Relaxed point defects in Ca3PtSb2 (Pnma)

Each is one defect in a periodic cell, named by the atoms that it adds and removes. Nearby atoms may have rearranged, and its site needn't be the most stable one. Unless it was free, the lattice is the bulk crystal's, which may come from another functional.

One Pt vacancy (Ca36Pt11Sb24), relaxed in r2SCAN+rVV10:
71
Lattice="0 0 11.7889 12.2314 0 11.7889 0 13.6376 23.5777" pbc="T T T"
Sb 3.706 1.137 5.703
Ca 2.781 1.137 9.44
Sb 5.997 1.137 9.516
Sb 9.827 1.137 11.793
Sb 2.352 3.396 11.795
Ca 4.665 1.137 12.366
Ca 0.618 5.683 13.228
Ca 0.571 1.137 13.258
Pt 7.59 1.137 13.357
Sb 6.189 3.423 14.06
Ca 3.263 3.432 15.27
Sb 0.058 3.416 15.384
Sb 0.073 7.956 15.386
Pt 1.509 5.712 16.101
Ca 6.746 1.137 16.22
Ca 10.757 1.137 17.073
Sb 8.468 3.404 17.697
Sb 3.725 5.669 17.661
Ca 1.419 3.411 18.231
Ca 1.434 7.956 18.248
Ca 5.415 3.346 19.095
Ca 5.433 7.956 19.108
Pt 10.714 3.405 19.241
Sb 12.133 1.137 19.927
Ca 8.913 1.137 20.045
Ca 8.91 5.678 20.04
Ca 2.789 5.675 21.188
Ca 2.789 10.238 21.188
Sb 5.987 5.666 21.259
Pt 4.569 3.408 21.988
Pt 4.594 7.956 21.965
Ca 11.543 3.408 22.115
Ca 7.535 3.416 22.986
Ca 7.526 7.956 22.972
Sb 2.347 7.956 23.524
Sb 9.821 5.688 23.56
Ca 4.647 5.693 24.133
Ca 4.647 10.219 24.133
Ca 0.618 10.229 25.016
Pt 7.595 5.688 25.14
Pt 7.595 10.224 25.14
Ca 9.399 3.424 25.935
Sb 6.191 7.956 25.851
Ca 9.393 7.956 25.918
Ca 3.284 7.956 27.088
Ca 3.263 12.48 27.059
Sb 0.058 12.496 27.172
Pt 1.509 10.2 27.89
Ca 6.76 5.681 28.022
Ca 6.76 10.232 28.022
Ca 10.765 5.678 28.864
Ca 10.765 10.234 28.863
Sb 3.725 10.243 29.45
Sb 8.476 7.956 29.486
Ca 1.419 12.501 30.02
Ca 5.415 12.567 30.884
Pt 10.716 7.956 31.038
Sb 12.118 5.677 31.734
Sb 12.118 10.235 31.734
Ca 8.91 10.234 31.829
Sb 5.987 10.246 33.048
Pt 4.569 12.504 33.777
Ca 11.543 7.956 33.901
Ca 11.543 12.504 33.904
Ca 7.535 12.497 34.775
Sb 9.821 10.224 35.349
Sb 2.352 12.516 35.373
Sb 6.189 12.489 37.638
Ca 9.399 12.488 37.724
Sb 8.468 12.509 41.275
Pt 10.714 12.507 42.819

One interstitial H atom (Ca24HPt8Sb16), relaxed in r2SCAN+rVV10 with the lattice free:
49
Lattice="0 9.0105 0 0.0024 0 11.9479 12.2233 -4.5052 0.002" pbc="T T T"
Sb 9.918 -3.363 0.149
Sb 9.918 1.061 0.149
Ca 4.699 1.101 0.533
Ca 4.699 5.607 0.533
Ca 0.705 1.092 1.438
Ca 0.705 5.616 1.438
Pt 7.638 1.097 1.596
Pt 7.638 5.612 1.596
Sb 6.23 -1.151 2.285
Sb 6.238 3.354 2.26
Ca 9.454 -1.151 2.442
Ca 9.452 3.354 2.434
Ca 3.355 -1.151 3.55
Sb 0.165 3.354 3.633
Ca 3.363 3.354 3.553
Sb 0.161 7.86 3.615
Pt 1.565 1.1 4.349
Pt 1.565 5.609 4.349
Ca 6.819 1.095 4.478
Ca 6.819 5.614 4.478
Ca 10.843 -3.374 5.378
Ca 10.843 1.072 5.378
Sb 3.791 1.103 5.915
Sb 8.597 3.354 5.857
Sb 3.791 5.605 5.915
Sb 8.505 -1.151 6.052
Ca 1.484 3.354 6.53
Ca 1.476 7.86 6.508
Ca 5.502 -1.151 7.426
Ca 5.498 3.354 7.422
Pt 10.869 3.354 7.411
Pt 10.714 -1.151 7.589
Sb 12.159 -3.38 8.279
Sb 12.159 1.078 8.279
Ca 8.959 1.289 8.409
Ca 8.959 5.42 8.409
Ca 2.828 1.104 9.523
H 9.101 3.354 9.54
Ca 2.828 5.605 9.523
Sb 6.044 1.096 9.614
Sb 6.044 5.613 9.614
Pt 4.63 -1.151 10.312
Pt 4.642 3.354 10.317
Ca 11.375 3.354 10.41
Ca 11.563 -1.151 10.482
Ca 7.609 -1.151 11.35
Ca 7.682 3.354 11.3
Sb 2.403 3.354 11.875
Sb 2.386 7.86 11.854

One interstitial H atom (Ca36HPt12Sb24, charge +1), loosely relaxed in r2SCAN+rVV10:
73
Lattice="0 0 11.7889 12.2314 0 0 0 13.6376 0" pbc="T T T"
Sb 9.861 1.125 0.018
Sb 9.835 5.682 0.003
Sb 9.863 10.219 0.019
Sb 2.338 3.543 0.18
Ca 4.727 1.046 0.626
Ca 4.678 5.732 0.635
Ca 4.683 10.226 0.568
Ca 0.669 1.115 1.416
Ca 0.598 5.811 1.449
Ca 0.687 10.254 1.404
Pt 7.638 1.122 1.589
Pt 7.616 5.68 1.583
Pt 7.633 10.216 1.583
Sb 6.22 3.398 2.279
Sb 6.225 7.966 2.307
Sb 6.242 12.477 2.309
Ca 9.428 3.41 2.386
Ca 9.423 7.952 2.378
Ca 9.443 12.486 2.376
Ca 3.32 3.417 3.52
Ca 3.309 7.963 3.535
Ca 3.326 12.492 3.533
Sb 0.12 3.425 3.556
Sb 0.092 7.989 3.619
Sb 0.114 12.499 3.579
Pt 1.507 1.141 4.296
Pt 1.489 5.702 4.306
Pt 1.514 10.24 4.299
Ca 6.791 5.684 4.448
Ca 6.803 1.131 4.453
Ca 6.798 10.215 4.475
Ca 10.802 1.136 5.285
Ca 10.791 5.687 5.31
Ca 10.782 10.226 5.315
Sb 3.737 1.121 5.872
Sb 8.514 3.402 5.888
Sb 3.735 5.675 5.865
Sb 8.491 7.933 5.946
Sb 3.739 10.217 5.881
Sb 8.516 12.5 5.92
Ca 1.426 12.468 6.439
Ca 1.442 3.426 6.455
Ca 1.446 7.949 6.48
Ca 5.47 3.398 7.28
Ca 5.445 7.918 7.328
Ca 5.489 12.461 7.295
Pt 10.736 3.415 7.468
Pt 10.733 7.949 7.491
Pt 10.754 12.505 7.478
Ca 8.961 1.147 8.247
Sb 12.151 1.153 8.172
Sb 12.131 5.67 8.195
Sb 12.146 10.223 8.182
Ca 8.914 5.655 8.265
Ca 8.944 10.226 8.263
Ca 2.865 0.964 9.155
Ca 2.779 5.704 9.419
Ca 2.839 10.217 9.383
Sb 6.059 1.148 9.464
Sb 5.966 5.582 9.527
Sb 6.042 10.192 9.482
Pt 4.538 3.332 10.238
Pt 4.657 7.907 10.196
Pt 4.698 12.475 10.164
Ca 11.584 12.498 10.349
Ca 11.581 3.4 10.372
Ca 11.569 7.958 10.351
H 3.566 2.186 10.811
Ca 7.606 3.39 11.228
Ca 7.569 7.952 11.219
Ca 7.599 12.484 11.215
Sb 2.392 7.989 11.739
Sb 2.421 12.538 11.7

One interstitial H atom (Ca72HPt24Sb48, charge -1), relaxed in r2SCAN+rVV10:
145
Lattice="-12.2314 0 11.7889 12.2314 0 11.7889 0 13.6376 11.7889" pbc="T T T"
Sb 0.105 3.408 3.609
Pt 1.51 1.135 4.313
Ca -1.442 1.134 5.323
Sb 3.765 1.133 5.861
Ca 1.468 3.401 6.479
Pt -1.488 3.41 7.479
Sb -0.075 1.136 8.178
Sb -0.084 5.678 8.19
Ca -3.288 1.137 8.298
Ca -3.296 5.679 8.28
Sb -6.228 1.135 9.447
Ca 2.821 1.137 9.422
Ca 2.821 5.682 9.424
Sb 6.02 1.135 9.528
Pt 4.621 3.411 10.221
Ca -0.66 3.407 10.354
Ca -0.66 7.933 10.371
Ca -4.685 3.415 11.213
Ca 7.566 3.412 11.222
Sb -2.442 1.136 11.681
Sb 9.856 1.135 11.833
Sb 2.38 3.409 11.777
Sb -2.366 5.66 11.849
Sb 2.383 7.956 11.784
Sb -2.376 10.221 11.824
Ca -7.545 1.135 12.344
Ca 4.666 1.136 12.389
Ca -7.553 5.675 12.377
Ca 4.671 5.687 12.388
Ca -11.558 1.138 13.229
Pt -4.733 1.136 13.242
Ca 0.653 1.14 13.228
Ca 0.654 5.68 13.237
Ca 0.665 10.23 13.233
Pt 7.614 1.136 13.392
Pt -4.595 5.66 13.405
Pt 7.618 5.69 13.391
Pt -4.611 10.221 13.39
Sb -6.024 3.422 14.096
Sb 6.214 3.414 14.094
Sb -6.01 7.941 14.094
Sb 6.22 7.97 14.092
Ca -2.829 3.219 14.22
Ca 9.419 3.412 14.181
Ca -2.806 7.945 14.183
Ca -2.812 12.496 14.181
H -2.97 1.137 15.317
Ca -8.911 3.399 15.321
Ca 3.297 3.404 15.308
Ca 3.309 7.958 15.315
Ca 3.319 12.507 15.319
Sb 0.097 3.42 15.402
Sb 0.101 7.957 15.411
Sb 0.102 12.501 15.4
Pt 1.483 1.137 16.09
Pt -10.723 5.678 16.107
Pt 1.503 5.679 16.103
Pt 1.51 10.231 16.107
Ca -5.243 1.139 16.208
Ca 6.78 1.14 16.262
Ca -5.437 5.672 16.271
Ca 6.782 5.692 16.261
Ca -5.449 10.226 16.261
Ca 6.796 10.247 16.27
Ca -1.521 1.136 17.079
Ca -1.456 5.662 17.117
Ca 10.794 5.677 17.112
Ca -1.439 10.227 17.113
Sb 3.731 1.134 17.65
Sb 8.502 3.411 17.71
Sb -8.49 5.681 17.678
Sb 3.74 5.684 17.663
Sb -3.725 7.961 17.717
Sb 8.507 7.953 17.714
Sb -8.49 10.223 17.662
Sb 3.743 10.226 17.676
Sb -3.726 12.503 17.71
Sb -3.77 3.459 17.848
Ca 1.436 3.407 18.261
Ca -10.777 7.958 18.27
Ca 1.454 7.956 18.271
Ca 1.468 12.513 18.269
Ca -6.779 3.393 19.134
Ca 5.452 3.408 19.107
Ca -6.77 7.947 19.128
Ca 5.463 7.953 19.127
Ca -6.779 12.494 19.106
Ca 5.453 12.508 19.134
Pt -1.481 3.42 19.311
Pt 10.739 7.946 19.283
Pt -1.492 7.964 19.283
Pt -1.486 12.5 19.268
Sb -0.098 1.136 19.968
Sb -0.084 5.697 19.987
Sb -0.083 10.23 19.979
Ca -3.3 1.137 20.09
Ca -3.293 5.711 20.107
Ca -3.295 10.234 20.07
Ca 8.939 10.203 20.107
Ca 2.807 1.137 21.195
Ca 2.817 5.686 21.207
Ca -9.414 10.226 21.207
Ca 2.822 10.231 21.212
Sb -6.209 5.69 21.314
Sb 6.02 5.681 21.288
Sb -6.211 10.226 21.286
Sb 6.022 10.216 21.312
Pt 4.611 3.406 21.979
Pt -7.611 7.957 22.007
Pt 4.619 7.951 22.006
Pt -7.618 12.503 21.978
Pt 4.623 12.497 22.01
Ca -0.66 12.495 22.143
Ca -0.658 3.407 22.153
Ca -0.659 7.968 22.161
Ca 11.573 12.496 22.151
Ca 7.57 7.932 23.019
Ca -4.659 7.98 23.02
Ca -4.684 12.495 23.002
Ca 7.567 12.498 23.01
Sb 2.379 3.414 23.549
Sb -9.851 12.498 23.55
Sb -2.377 5.687 23.615
Sb 2.384 7.956 23.572
Sb -2.364 10.248 23.639
Sb 2.382 12.502 23.567
Ca -7.552 10.233 24.164
Ca 4.673 10.22 24.177
Ca 0.665 5.686 25.023
Ca 0.654 10.238 25.027
Pt -4.594 10.25 25.194
Sb -6.025 12.49 25.884
Sb 6.213 12.498 25.882
Ca -2.807 7.963 25.973
Ca -2.831 12.69 26.011
Ca 3.309 7.948 27.104
Ca 3.296 12.503 27.097
Sb 0.101 7.955 27.2
Sb 0.096 12.493 27.192
Pt 1.503 10.231 27.891
Ca -1.456 10.245 28.906
Sb -3.771 12.457 29.637
Ca 1.436 12.508 30.05
Pt -1.479 12.491 31.099
Sb -0.084 10.21 31.776
